Relaxed structures from a DFT study of these cases:
- a 2-atom Sn cluster on α-cristobalite SiO2(101) with 4.9 F per nm²
- a single Sn adatom on α-cristobalite SiO2(101) with 4.9 F per nm²
- a 3-atom Sn cluster on α-cristobalite SiO2(101) with 4.9 F per nm²
- a 4-atom Sn cluster on α-cristobalite SiO2(101) with 4.9 F per nm²
- a 5-atom Sn cluster on α-cristobalite SiO2(101) with 4.9 F per nm²
- a 6-atom Sn cluster on α-cristobalite SiO2(101) with 4.9 F per nm²

They can include metastable forms and reference structures, such as a clean host or a free molecule. Learned potentials proposed many of the starting structures, and made any amorphous part.

A slab (F8H8O56Si32Sn6), relaxed in r2SCAN+rVV10 with the first 40 atoms held:
110
Lattice="12.8567 0 0 -2.0524 12.6918 0 0 0 26.7" pbc="T T F"
H 7.08 2.814 2
H 3.353 5.987 2
H -0.375 9.16 2
H 8.755 12.333 2
H 1.73 0.184 2.474
H 10.859 3.357 2.474
H 7.132 6.53 2.474
H 3.405 9.703 2.474
O 5.86 1.102 3.332
O 2.133 4.275 3.332
O 11.262 7.448 3.332
O 7.535 10.621 3.332
Si 6.589 2.542 3.355
Si 2.862 5.715 3.355
Si -0.866 8.888 3.355
Si 8.264 12.061 3.355
Si 2.254 0.294 3.843
O 9.267 0.518 3.774
Si 11.383 3.467 3.843
O 5.539 3.691 3.774
Si 7.656 6.64 3.843
O 1.812 6.864 3.774
Si 3.929 9.813 3.843
O 10.941 10.037 3.774
O 0 2.816 3.898
O 9.129 5.989 3.898
O 5.402 9.162 3.898
O 1.675 12.335 3.898
Si 5.232 0.017 4.345
O 2.383 1.84 4.29
Si 1.505 3.19 4.345
O 11.512 5.013 4.29
Si 10.634 6.363 4.345
O 7.785 8.186 4.29
Si 6.907 9.536 4.345
O 4.058 11.359 4.29
O 7.806 2.578 4.414
O 4.078 5.75 4.414
O 0.351 8.923 4.414
O 9.48 12.096 4.414
Si 9.104 1.719 4.846
Si 5.376 4.892 4.846
Si 1.649 8.065 4.847
Si 10.779 11.238 4.847
O 10.408 2.674 4.866
O 6.68 5.846 4.866
O 2.954 9.019 4.866
O -0.774 12.192 4.866
O 5.263 0.648 5.833
O 1.532 3.825 5.831
O 10.676 6.986 5.833
O 6.927 10.166 5.833
O 8.906 1.127 6.333
O 5.17 4.298 6.331
O 1.445 7.477 6.334
O 10.578 10.652 6.336
Si 4.695 0.367 7.317
O 0.23 2.102 7.291
Si 0.967 3.541 7.316
O 9.345 5.288 7.31
Si 10.098 6.717 7.313
O 5.619 8.459 7.316
Si 6.363 9.893 7.319
O 1.902 11.622 7.296
O 3.649 1.526 7.725
O -0.081 4.696 7.732
O 9.053 7.888 7.681
O 5.322 11.053 7.731
Si 9.504 1.288 7.829
Si 5.77 4.452 7.825
Si 2.042 7.629 7.83
Si -1.682 10.8 7.834
O 10.974 0.631 7.915
O 7.241 3.792 7.903
O 3.512 6.968 7.909
O -0.209 10.148 7.911
O 9.646 2.843 8.239
O 5.914 6.007 8.238
Si 12.488 1.006 8.312
Si 8.75 4.175 8.311
Si 5.023 7.343 8.314
O 2.187 9.181 8.252
Si 1.303 10.524 8.314
O -1.544 12.353 8.26
O 5.899 0.403 8.392
O 2.175 3.575 8.384
O 11.298 6.748 8.391
O 7.576 9.928 8.382
O 8.505 0.519 8.829
Si 3.484 2.729 8.791
O 4.781 3.679 8.831
Si -0.247 5.903 8.794
O 1.054 6.847 8.831
Si 8.881 9.07 8.768
O 10.182 10.011 8.827
Si 5.16 12.257 8.795
F 12.568 1.625 9.755
F 8.794 4.749 9.774
F 5.076 7.913 9.779
F 1.379 11.135 9.76
F 3.28 2.137 10.227
F -0.445 5.309 10.233
F 8.657 8.411 10.175
F 4.969 11.669 10.237
Sn -0.704 8.907 11.841
Sn 10.351 0.207 12.131
Sn 10.391 11.155 12.331
Sn 7.56 10.246 12.868
Sn 11.764 6.687 13.586
Sn 9.785 8.571 13.654

A slab (F8H8O56Si32Sn6), relaxed in r2SCAN+rVV10 with the first 40 atoms held:
110
Lattice="12.8567 0 0 -2.0524 12.6918 0 0 0 26.7" pbc="T T F"
H 7.08 2.814 2
H 3.353 5.987 2
H -0.375 9.16 2
H 8.755 12.333 2
H 1.73 0.184 2.474
H 10.859 3.357 2.474
H 7.132 6.53 2.474
H 3.405 9.703 2.474
O 5.86 1.102 3.332
O 2.133 4.275 3.332
O 11.262 7.448 3.332
O 7.535 10.621 3.332
Si 6.589 2.542 3.355
Si 2.862 5.715 3.355
Si -0.866 8.888 3.355
Si 8.264 12.061 3.355
Si 2.254 0.294 3.843
O 9.267 0.518 3.774
Si 11.383 3.467 3.843
O 5.539 3.691 3.774
Si 7.656 6.64 3.843
O 1.812 6.864 3.774
Si 3.929 9.813 3.843
O 10.941 10.037 3.774
O 0 2.816 3.898
O 9.129 5.989 3.898
O 5.402 9.162 3.898
O 1.675 12.335 3.898
Si 5.232 0.017 4.345
O 2.383 1.84 4.29
Si 1.505 3.19 4.345
O 11.512 5.013 4.29
Si 10.634 6.363 4.345
O 7.785 8.186 4.29
Si 6.907 9.536 4.345
O 4.058 11.359 4.29
O 7.806 2.578 4.414
O 4.078 5.75 4.414
O 0.351 8.923 4.414
O 9.48 12.096 4.414
Si 9.104 1.719 4.845
Si 5.376 4.891 4.845
Si 1.65 8.065 4.848
Si 10.779 11.238 4.848
O 10.408 2.673 4.866
O 6.68 5.846 4.866
O 2.953 9.02 4.865
O -0.775 12.193 4.866
O 5.259 0.653 5.831
O 1.539 3.814 5.834
O 10.656 6.992 5.834
O 6.936 10.181 5.825
O 8.898 1.125 6.33
O 5.169 4.294 6.328
O 1.459 7.477 6.338
O 10.586 10.646 6.337
Si 4.69 0.377 7.315
O 0.222 2.121 7.329
Si 0.973 3.552 7.322
O 9.348 5.288 7.319
Si 10.097 6.72 7.322
O 5.628 8.458 7.275
Si 6.364 9.898 7.305
O 1.889 11.635 7.291
O 3.652 1.54 7.729
O -0.068 4.721 7.706
O 9.054 7.882 7.73
O 5.315 11.05 7.718
Si 9.5 1.28 7.823
Si 5.775 4.451 7.819
Si 2.052 7.636 7.837
Si -1.68 10.807 7.836
O 10.97 0.621 7.9
O 7.243 3.786 7.894
O 3.526 6.982 7.926
O -0.21 10.149 7.935
O 9.645 2.834 8.238
O 5.929 6.009 8.219
O 2.193 9.193 8.245
O -1.537 12.362 8.245
Si 12.477 1.003 8.319
Si 8.751 4.168 8.31
Si 5.047 7.35 8.29
Si 1.307 10.532 8.313
O 5.899 0.406 8.384
O 2.182 3.591 8.39
O 11.308 6.752 8.385
O 7.571 9.935 8.373
O 8.508 0.506 8.827
Si 3.488 2.742 8.799
O 4.789 3.687 8.835
Si -0.239 5.908 8.789
O 1.058 6.858 8.835
Si 8.876 9.088 8.788
O 10.171 10.041 8.835
Si 5.156 12.252 8.786
F 5.163 7.947 9.744
F 12.51 1.564 9.786
F 8.787 4.734 9.776
F 1.403 11.14 9.76
F 3.284 2.146 10.232
F -0.439 5.27 10.207
F 8.638 8.505 10.224
F 4.956 11.656 10.222
Sn -1.144 8.646 11.821
Sn 3.778 6.22 12.534
Sn 1.266 7.27 12.613
Sn 3.672 9.084 12.555
Sn -1.429 11.256 12.911
Sn 1.062 10.162 13.196

A slab (F8H8O56Si32Sn6), relaxed in r2SCAN+rVV10 with the first 40 atoms held:
110
Lattice="12.8567 0 0 -2.0524 12.6918 0 0 0 26.7" pbc="T T F"
H 7.08 2.814 2
H 3.353 5.987 2
H -0.375 9.16 2
H 8.755 12.333 2
H 1.73 0.184 2.474
H 10.859 3.357 2.474
H 7.132 6.53 2.474
H 3.405 9.703 2.474
O 5.86 1.102 3.332
O 2.133 4.275 3.332
O 11.262 7.448 3.332
O 7.535 10.621 3.332
Si 6.589 2.542 3.355
Si 2.862 5.715 3.355
Si -0.866 8.888 3.355
Si 8.264 12.061 3.355
Si 2.254 0.294 3.843
O 9.267 0.518 3.774
Si 11.383 3.467 3.843
O 5.539 3.691 3.774
Si 7.656 6.64 3.843
O 1.812 6.864 3.774
Si 3.929 9.813 3.843
O 10.941 10.037 3.774
O 0 2.816 3.898
O 9.129 5.989 3.898
O 5.402 9.162 3.898
O 1.675 12.335 3.898
Si 5.232 0.017 4.345
O 2.383 1.84 4.29
Si 1.505 3.19 4.345
O 11.512 5.013 4.29
Si 10.634 6.363 4.345
O 7.785 8.186 4.29
Si 6.907 9.536 4.345
O 4.058 11.359 4.29
O 7.806 2.578 4.414
O 4.078 5.75 4.414
O 0.351 8.923 4.414
O 9.48 12.096 4.414
Si 9.103 1.718 4.846
Si 5.378 4.892 4.846
Si 1.649 8.065 4.846
Si 10.778 11.237 4.846
O 10.408 2.673 4.866
O 6.68 5.848 4.865
O 2.953 9.019 4.866
O -0.774 12.192 4.866
O 5.263 0.644 5.833
O 1.532 3.818 5.834
O 10.671 7.004 5.828
O 6.934 10.168 5.833
O 8.898 1.122 6.329
O 5.189 4.301 6.334
O 1.444 7.47 6.331
O 10.574 10.643 6.331
Si 4.709 0.374 7.324
O 0.241 2.104 7.322
Si 0.976 3.542 7.324
O 9.371 5.276 7.276
Si 10.108 6.715 7.311
O 5.625 8.467 7.315
Si 6.376 9.898 7.323
O 1.913 11.631 7.327
O 3.661 1.534 7.723
O -0.07 4.698 7.734
O 9.057 7.865 7.728
O 5.339 11.059 7.738
Si 9.512 1.276 7.818
Si 5.789 4.461 7.828
Si 2.049 7.623 7.823
Si -1.674 10.791 7.822
O 10.982 0.613 7.882
O 7.263 3.81 7.918
O 3.52 6.962 7.893
O -0.202 10.134 7.887
O 9.664 2.832 8.223
O 5.927 6.019 8.237
O 2.198 9.177 8.238
O -1.53 12.344 8.243
Si 12.488 0.988 8.309
Si 8.784 4.174 8.294
Si 5.026 7.348 8.305
Si 1.305 10.511 8.311
O 5.921 0.419 8.385
O 2.19 3.585 8.385
O 11.314 6.749 8.383
O 7.593 9.923 8.383
O 8.534 0.507 8.836
Si 3.497 2.736 8.788
O 4.793 3.686 8.825
Si -0.236 5.903 8.797
O 1.063 6.851 8.833
Si 8.896 9.07 8.791
O 10.2 10.011 8.83
Si 5.174 12.264 8.805
F 8.89 4.773 9.745
F 12.517 1.553 9.775
F 5.063 7.923 9.77
F 1.335 11.071 9.779
F 3.29 2.134 10.221
F -0.443 5.317 10.234
F 8.684 8.479 10.227
F 4.965 11.666 10.237
Sn 6.648 2.783 11.82
Sn 6.321 5.634 12.157
Sn 3.898 4.322 12.985
Sn 8.517 4.638 13.756
Sn 6.068 3.303 14.586
Sn 5.885 6.16 14.959

A slab (F8H8O56Si32Sn6), relaxed in r2SCAN+rVV10 with the first 40 atoms held:
110
Lattice="12.8567 0 0 -2.0524 12.6918 0 0 0 26.7" pbc="T T F"
H 7.08 2.814 2
H 3.353 5.987 2
H -0.375 9.16 2
H 8.755 12.333 2
H 1.73 0.184 2.474
H 10.859 3.357 2.474
H 7.132 6.53 2.474
H 3.405 9.703 2.474
O 5.86 1.102 3.332
O 2.133 4.275 3.332
O 11.262 7.448 3.332
O 7.535 10.621 3.332
Si 6.589 2.542 3.355
Si 2.862 5.715 3.355
Si -0.866 8.888 3.355
Si 8.264 12.061 3.355
Si 2.254 0.294 3.843
O 9.267 0.518 3.774
Si 11.383 3.467 3.843
O 5.539 3.691 3.774
Si 7.656 6.64 3.843
O 1.812 6.864 3.774
Si 3.929 9.813 3.843
O 10.941 10.037 3.774
O 0 2.816 3.898
O 9.129 5.989 3.898
O 5.402 9.162 3.898
O 1.675 12.335 3.898
Si 5.232 0.017 4.345
O 2.383 1.84 4.29
Si 1.505 3.19 4.345
O 11.512 5.013 4.29
Si 10.634 6.363 4.345
O 7.785 8.186 4.29
Si 6.907 9.536 4.345
O 4.058 11.359 4.29
O 7.806 2.578 4.414
O 4.078 5.75 4.414
O 0.351 8.923 4.414
O 9.48 12.096 4.414
Si 9.105 1.72 4.845
Si 5.377 4.892 4.846
Si 1.649 8.064 4.846
Si 10.778 11.237 4.846
O 10.409 2.675 4.868
O 6.68 5.848 4.867
O 2.952 9.021 4.867
O -0.774 12.193 4.867
O 5.262 0.644 5.835
O 1.531 3.821 5.833
O 10.671 7.007 5.827
O 6.939 10.162 5.834
O 8.902 1.131 6.333
O 5.181 4.298 6.332
O 1.447 7.471 6.332
O 10.574 10.646 6.332
Si 4.704 0.376 7.325
O 0.237 2.113 7.325
Si 0.975 3.551 7.322
O 9.364 5.284 7.267
Si 10.104 6.722 7.309
O 5.623 8.462 7.325
Si 6.376 9.892 7.322
O 1.904 11.635 7.329
O 3.664 1.541 7.729
O -0.072 4.707 7.73
O 9.054 7.875 7.724
O 5.337 11.06 7.714
Si 9.513 1.289 7.824
Si 5.785 4.464 7.825
Si 2.051 7.628 7.824
Si -1.674 10.797 7.823
O 10.982 0.627 7.899
O 7.255 3.806 7.911
O 3.518 6.961 7.903
O -0.204 10.136 7.894
O 9.657 2.845 8.233
O 5.929 6.017 8.238
O 2.202 9.183 8.234
O -1.528 12.351 8.238
Si 12.492 0.996 8.318
Si 8.773 4.186 8.288
Si 5.025 7.345 8.319
Si 1.303 10.513 8.316
O 5.916 0.416 8.39
O 2.189 3.598 8.384
O 11.308 6.752 8.383
O 7.589 9.93 8.385
O 8.527 0.509 8.828
Si 3.493 2.747 8.789
O 4.795 3.69 8.833
Si -0.239 5.911 8.794
O 1.059 6.86 8.833
Si 8.895 9.078 8.792
O 10.196 10.021 8.831
Si 5.174 12.258 8.787
F 8.867 4.814 9.729
F 12.542 1.565 9.781
F 5.067 7.906 9.787
F 1.343 11.076 9.784
F 3.282 2.153 10.225
F -0.447 5.318 10.229
F 8.686 8.483 10.226
F 4.97 11.635 10.212
Sn 6.501 2.607 11.774
Sn 9.235 1.818 12.203
Sn 7.893 4.78 13.07
Sn 6.55 0.293 13.499
Sn 5.287 3.196 14.327
Sn 8.048 2.435 14.747

A slab (F8H8O56Si32Sn6), relaxed in r2SCAN+rVV10 with the first 40 atoms held:
110
Lattice="12.8567 0 0 -2.0524 12.6918 0 0 0 26.7" pbc="T T F"
H 7.08 2.814 2
H 3.353 5.987 2
H -0.375 9.16 2
H 8.755 12.333 2
H 1.73 0.184 2.474
H 10.859 3.357 2.474
H 7.132 6.53 2.474
H 3.405 9.703 2.474
O 5.86 1.102 3.332
O 2.133 4.275 3.332
O 11.262 7.448 3.332
O 7.535 10.621 3.332
Si 6.589 2.542 3.355
Si 2.862 5.715 3.355
Si -0.866 8.888 3.355
Si 8.264 12.061 3.355
Si 2.254 0.294 3.843
O 9.267 0.518 3.774
Si 11.383 3.467 3.843
O 5.539 3.691 3.774
Si 7.656 6.64 3.843
O 1.812 6.864 3.774
Si 3.929 9.813 3.843
O 10.941 10.037 3.774
O 0 2.816 3.898
O 9.129 5.989 3.898
O 5.402 9.162 3.898
O 1.675 12.335 3.898
Si 5.232 0.017 4.345
O 2.383 1.84 4.29
Si 1.505 3.19 4.345
O 11.512 5.013 4.29
Si 10.634 6.363 4.345
O 7.785 8.186 4.29
Si 6.907 9.536 4.345
O 4.058 11.359 4.29
O 7.806 2.578 4.414
O 4.078 5.75 4.414
O 0.351 8.923 4.414
O 9.48 12.096 4.414
Si 9.103 1.718 4.846
Si 5.376 4.891 4.846
Si 1.649 8.065 4.846
Si 10.779 11.238 4.847
O 10.408 2.673 4.866
O 6.68 5.846 4.866
O 2.954 9.019 4.866
O -0.774 12.192 4.865
O 5.269 0.657 5.829
O 1.539 3.824 5.831
O 10.667 6.986 5.835
O 6.93 10.159 5.837
O 8.898 1.125 6.332
O 5.169 4.298 6.331
O 1.445 7.478 6.334
O 10.58 10.649 6.335
Si 4.702 0.359 7.309
O 0.225 2.098 7.277
Si 0.967 3.534 7.311
O 9.348 5.278 7.31
Si 10.099 6.709 7.318
O 5.639 8.446 7.329
Si 6.377 9.883 7.326
O 1.921 11.607 7.264
O 3.646 1.504 7.728
O -0.079 4.691 7.718
O 9.055 7.872 7.712
O 5.331 11.038 7.74
Si 9.499 1.278 7.826
Si 5.768 4.441 7.826
Si 2.045 7.622 7.829
Si -1.676 10.802 7.83
O 10.969 0.619 7.9
O 7.239 3.784 7.898
O 3.517 6.966 7.902
O -0.201 10.153 7.906
O 9.643 2.832 8.241
O -1.542 12.356 8.25
Si 12.48 1.004 8.297
Si 8.748 4.165 8.309
O 5.91 5.993 8.252
Si 5.026 7.334 8.321
O 2.188 9.175 8.256
Si 1.315 10.523 8.291
O 5.903 0.391 8.386
O 2.172 3.556 8.384
O 11.305 6.737 8.391
O 7.593 9.926 8.386
O 8.509 0.506 8.833
Si 3.48 2.71 8.791
O 4.779 3.658 8.826
Si -0.243 5.888 8.791
O 1.059 6.832 8.825
Si 8.896 9.07 8.783
O 10.202 10.003 8.827
Si 5.162 12.245 8.8
F 12.535 1.631 9.739
F 1.393 11.169 9.727
F 8.789 4.74 9.771
F 5.068 7.902 9.787
F 3.279 2.119 10.228
F -0.441 5.274 10.219
F 8.681 8.441 10.207
F 4.957 11.661 10.24
Sn -1.434 11.549 12.233
Sn 1.499 7.727 12.334
Sn -1.084 8.598 12.339
Sn 8.836 12.402 12.318
Sn 1.169 10.513 12.919
Sn 9.229 9.689 13.147

A slab (F8H8O56Si32Sn6), relaxed in r2SCAN+rVV10 with the first 40 atoms held:
110
Lattice="12.8567 0 0 -2.0524 12.6918 0 0 0 26.7" pbc="T T F"
H 7.08 2.814 2
H 3.353 5.987 2
H -0.375 9.16 2
H 8.755 12.333 2
H 1.73 0.184 2.474
H 10.859 3.357 2.474
H 7.132 6.53 2.474
H 3.405 9.703 2.474
O 5.86 1.102 3.332
O 2.133 4.275 3.332
O 11.262 7.448 3.332
O 7.535 10.621 3.332
Si 6.589 2.542 3.355
Si 2.862 5.715 3.355
Si -0.866 8.888 3.355
Si 8.264 12.061 3.355
Si 2.254 0.294 3.843
O 9.267 0.518 3.774
Si 11.383 3.467 3.843
O 5.539 3.691 3.774
Si 7.656 6.64 3.843
O 1.812 6.864 3.774
Si 3.929 9.813 3.843
O 10.941 10.037 3.774
O 0 2.816 3.898
O 9.129 5.989 3.898
O 5.402 9.162 3.898
O 1.675 12.335 3.898
Si 5.232 0.017 4.345
O 2.383 1.84 4.29
Si 1.505 3.19 4.345
O 11.512 5.013 4.29
Si 10.634 6.363 4.345
O 7.785 8.186 4.29
Si 6.907 9.536 4.345
O 4.058 11.359 4.29
O 7.806 2.578 4.414
O 4.078 5.75 4.414
O 0.351 8.923 4.414
O 9.48 12.096 4.414
Si 9.105 1.719 4.848
Si 5.377 4.892 4.847
Si 1.649 8.065 4.845
Si 10.778 11.237 4.845
O 10.408 2.674 4.865
O 6.68 5.847 4.866
O 2.953 9.02 4.866
O -0.775 12.192 4.866
O 5.256 0.645 5.835
O 1.533 3.831 5.828
O 10.659 6.998 5.832
O 6.943 10.162 5.833
O 8.914 1.13 6.338
O 5.18 4.3 6.334
O 1.445 7.473 6.331
O 10.573 10.638 6.327
Si 4.691 0.38 7.322
O 0.21 2.127 7.292
Si 0.957 3.561 7.309
O 9.336 5.306 7.311
Si 10.09 6.736 7.318
O 5.616 8.479 7.329
Si 6.371 9.908 7.319
O 1.886 11.642 7.321
O 3.648 1.546 7.722
O -0.083 4.724 7.714
O 9.056 7.906 7.722
O 5.334 11.085 7.691
Si 9.503 1.299 7.837
Si 5.773 4.466 7.831
Si 2.046 7.634 7.824
Si -1.681 10.804 7.819
O 10.973 0.638 7.937
O 7.241 3.804 7.925
O 3.514 6.972 7.904
O -0.214 10.137 7.903
O 9.648 2.857 8.234
O 5.919 6.023 8.233
O 2.193 9.19 8.233
O -1.525 12.365 8.205
Si 12.496 1.008 8.299
Si 8.753 4.19 8.317
Si 5.023 7.354 8.318
Si 1.294 10.52 8.313
O 5.896 0.414 8.393
O 2.164 3.593 8.379
O 11.3 6.768 8.386
O 7.576 9.948 8.391
O 8.501 0.531 8.836
Si 3.473 2.75 8.782
O 4.767 3.701 8.829
Si -0.247 5.921 8.786
O 1.052 6.867 8.832
Si 8.886 9.102 8.797
O 10.183 10.052 8.837
Si 5.16 12.264 8.782
F -0.243 1.58 9.761
F 8.825 4.779 9.774
F 5.064 7.913 9.786
F 1.337 11.084 9.78
F 3.25 2.158 10.22
F -0.449 5.32 10.22
F 8.684 8.5 10.228
F 4.966 11.609 10.195
Sn 10.26 0.453 12.222
Sn 6.239 3.145 12.162
Sn 11.741 2.823 12.8
Sn 9.023 3.11 12.899
Sn 7.504 0.563 13.047
Sn 4.779 0.841 12.977

A slab (F8H8O56Si32Sn6), relaxed in r2SCAN+rVV10 with the first 40 atoms held:
110
Lattice="12.8567 0 0 -2.0524 12.6918 0 0 0 26.7" pbc="T T F"
H 7.08 2.814 2
H 3.353 5.987 2
H -0.375 9.16 2
H 8.755 12.333 2
H 1.73 0.184 2.474
H 10.859 3.357 2.474
H 7.132 6.53 2.474
H 3.405 9.703 2.474
O 5.86 1.102 3.332
O 2.133 4.275 3.332
O 11.262 7.448 3.332
O 7.535 10.621 3.332
Si 6.589 2.542 3.355
Si 2.862 5.715 3.355
Si -0.866 8.888 3.355
Si 8.264 12.061 3.355
Si 2.254 0.294 3.843
O 9.267 0.518 3.774
Si 11.383 3.467 3.843
O 5.539 3.691 3.774
Si 7.656 6.64 3.843
O 1.812 6.864 3.774
Si 3.929 9.813 3.843
O 10.941 10.037 3.774
O 0 2.816 3.898
O 9.129 5.989 3.898
O 5.402 9.162 3.898
O 1.675 12.335 3.898
Si 5.232 0.017 4.345
O 2.383 1.84 4.29
Si 1.505 3.19 4.345
O 11.512 5.013 4.29
Si 10.634 6.363 4.345
O 7.785 8.186 4.29
Si 6.907 9.536 4.345
O 4.058 11.359 4.29
O 7.806 2.578 4.414
O 4.078 5.75 4.414
O 0.351 8.923 4.414
O 9.48 12.096 4.414
Si 9.103 1.718 4.846
Si 5.376 4.891 4.846
Si 1.649 8.064 4.845
Si 10.779 11.239 4.846
O 10.408 2.673 4.866
O 6.68 5.846 4.866
O 2.953 9.019 4.866
O -0.774 12.194 4.865
O 5.268 0.655 5.83
O 1.533 3.823 5.832
O 10.665 6.99 5.834
O 6.933 10.164 5.834
O 8.899 1.124 6.331
O 5.172 4.296 6.331
O 1.443 7.467 6.329
O 10.589 10.648 6.333
Si 4.709 0.367 7.314
O 0.231 2.109 7.303
Si 0.974 3.545 7.32
O 9.366 5.278 7.319
Si 10.107 6.714 7.322
O 5.636 8.45 7.319
Si 6.377 9.886 7.323
O 1.919 11.621 7.286
O 3.657 1.518 7.73
O -0.066 4.703 7.739
O 9.056 7.869 7.724
O 5.333 11.043 7.737
Si 9.506 1.276 7.823
Si 5.78 4.445 7.822
Si 2.055 7.618 7.819
Si -1.666 10.803 7.827
O 10.977 0.617 7.89
O 7.251 3.786 7.89
O 3.524 6.955 7.885
O -0.192 10.153 7.913
O 9.653 2.829 8.24
O 5.924 5.998 8.241
O 2.207 9.174 8.226
O -1.533 12.358 8.247
Si 12.483 1.001 8.304
Si 8.759 4.163 8.309
Si 5.03 7.333 8.308
Si 1.327 10.515 8.297
O 5.915 0.402 8.385
O 2.188 3.573 8.383
O 11.319 6.755 8.385
O 7.591 9.923 8.384
O 8.519 0.505 8.833
Si 3.494 2.724 8.791
O 4.795 3.667 8.831
Si -0.232 5.91 8.802
O 1.073 6.849 8.834
Si 8.896 9.073 8.788
O 10.2 10.012 8.818
Si 5.17 12.248 8.8
F 12.525 1.6 9.758
F 8.792 4.731 9.775
F 5.063 7.899 9.774
F 1.422 11.106 9.753
F 3.285 2.133 10.229
F -0.439 5.319 10.237
F 8.694 8.473 10.223
F 4.961 11.663 10.237
Sn -0.981 9.376 11.943
Sn 9.37 11.622 12.016
Sn -0.686 12.203 12.395
Sn 10.312 10.06 14.25
Sn 12.663 0.215 14.736
Sn 0.218 10.774 14.733

A slab (F8H8O56Si32Sn6), relaxed in r2SCAN+rVV10 with the first 40 atoms held:
110
Lattice="12.8567 0 0 -2.0524 12.6918 0 0 0 26.7" pbc="T T F"
H 7.08 2.814 2
H 3.353 5.987 2
H -0.375 9.16 2
H 8.755 12.333 2
H 1.73 0.184 2.474
H 10.859 3.357 2.474
H 7.132 6.53 2.474
H 3.405 9.703 2.474
O 5.86 1.102 3.332
O 2.133 4.275 3.332
O 11.262 7.448 3.332
O 7.535 10.621 3.332
Si 6.589 2.542 3.355
Si 2.862 5.715 3.355
Si -0.866 8.888 3.355
Si 8.264 12.061 3.355
Si 2.254 0.294 3.843
O 9.267 0.518 3.774
Si 11.383 3.467 3.843
O 5.539 3.691 3.774
Si 7.656 6.64 3.843
O 1.812 6.864 3.774
Si 3.929 9.813 3.843
O 10.941 10.037 3.774
O 0 2.816 3.898
O 9.129 5.989 3.898
O 5.402 9.162 3.898
O 1.675 12.335 3.898
Si 5.232 0.017 4.345
O 2.383 1.84 4.29
Si 1.505 3.19 4.345
O 11.512 5.013 4.29
Si 10.634 6.363 4.345
O 7.785 8.186 4.29
Si 6.907 9.536 4.345
O 4.058 11.359 4.29
O 7.806 2.578 4.414
O 4.078 5.75 4.414
O 0.351 8.923 4.414
O 9.48 12.096 4.414
Si 9.105 1.719 4.845
Si 5.376 4.892 4.846
Si 1.649 8.064 4.846
Si 10.778 11.237 4.846
O 10.408 2.675 4.866
O 6.68 5.846 4.866
O 2.953 9.019 4.866
O -0.774 12.192 4.866
O 5.26 0.646 5.834
O 1.542 3.831 5.828
O 10.661 6.992 5.834
O 6.937 10.164 5.834
O 8.912 1.126 6.332
O 5.171 4.297 6.331
O 1.446 7.47 6.331
O 10.574 10.643 6.33
Si 4.707 0.368 7.323
O 0.245 2.1 7.275
Si 0.98 3.54 7.312
O 9.357 5.289 7.319
Si 10.106 6.721 7.324
O 5.644 8.453 7.324
Si 6.385 9.889 7.324
O 1.92 11.621 7.32
O 3.659 1.522 7.735
O -0.072 4.689 7.73
O 9.067 7.881 7.739
O 5.336 11.045 7.731
Si 9.517 1.283 7.824
Si 5.778 4.448 7.822
Si 2.056 7.617 7.822
Si -1.668 10.794 7.819
O 10.99 0.632 7.905
O 7.249 3.786 7.89
O 3.528 6.96 7.886
O -0.197 10.133 7.881
O 9.654 2.839 8.238
O 5.927 6 8.239
O 2.199 9.169 8.243
O -1.519 12.349 8.229
Si 12.508 0.999 8.29
Si 8.755 4.169 8.306
Si 5.035 7.336 8.31
Si 1.309 10.506 8.308
O 5.921 0.411 8.384
O 2.186 3.573 8.382
O 11.324 6.749 8.383
O 7.599 9.934 8.384
O 8.525 0.505 8.824
Si 3.493 2.728 8.797
O 4.793 3.674 8.833
Si -0.231 5.895 8.793
O 1.074 6.835 8.83
Si 8.903 9.087 8.805
O 10.213 10.019 8.835
Si 5.174 12.252 8.791
F -0.257 1.605 9.74
F 8.787 4.738 9.774
F 5.066 7.899 9.778
F 1.339 11.073 9.774
F 3.286 2.143 10.235
F -0.44 5.305 10.229
F 8.694 8.489 10.237
F 4.964 11.66 10.228
Sn 8.398 12.204 11.81
Sn 9.427 2.19 12.202
Sn 12.132 2.078 13.159
Sn 7.845 0.201 13.605
Sn 10.571 0.137 14.617
Sn 9.384 2.725 15.034
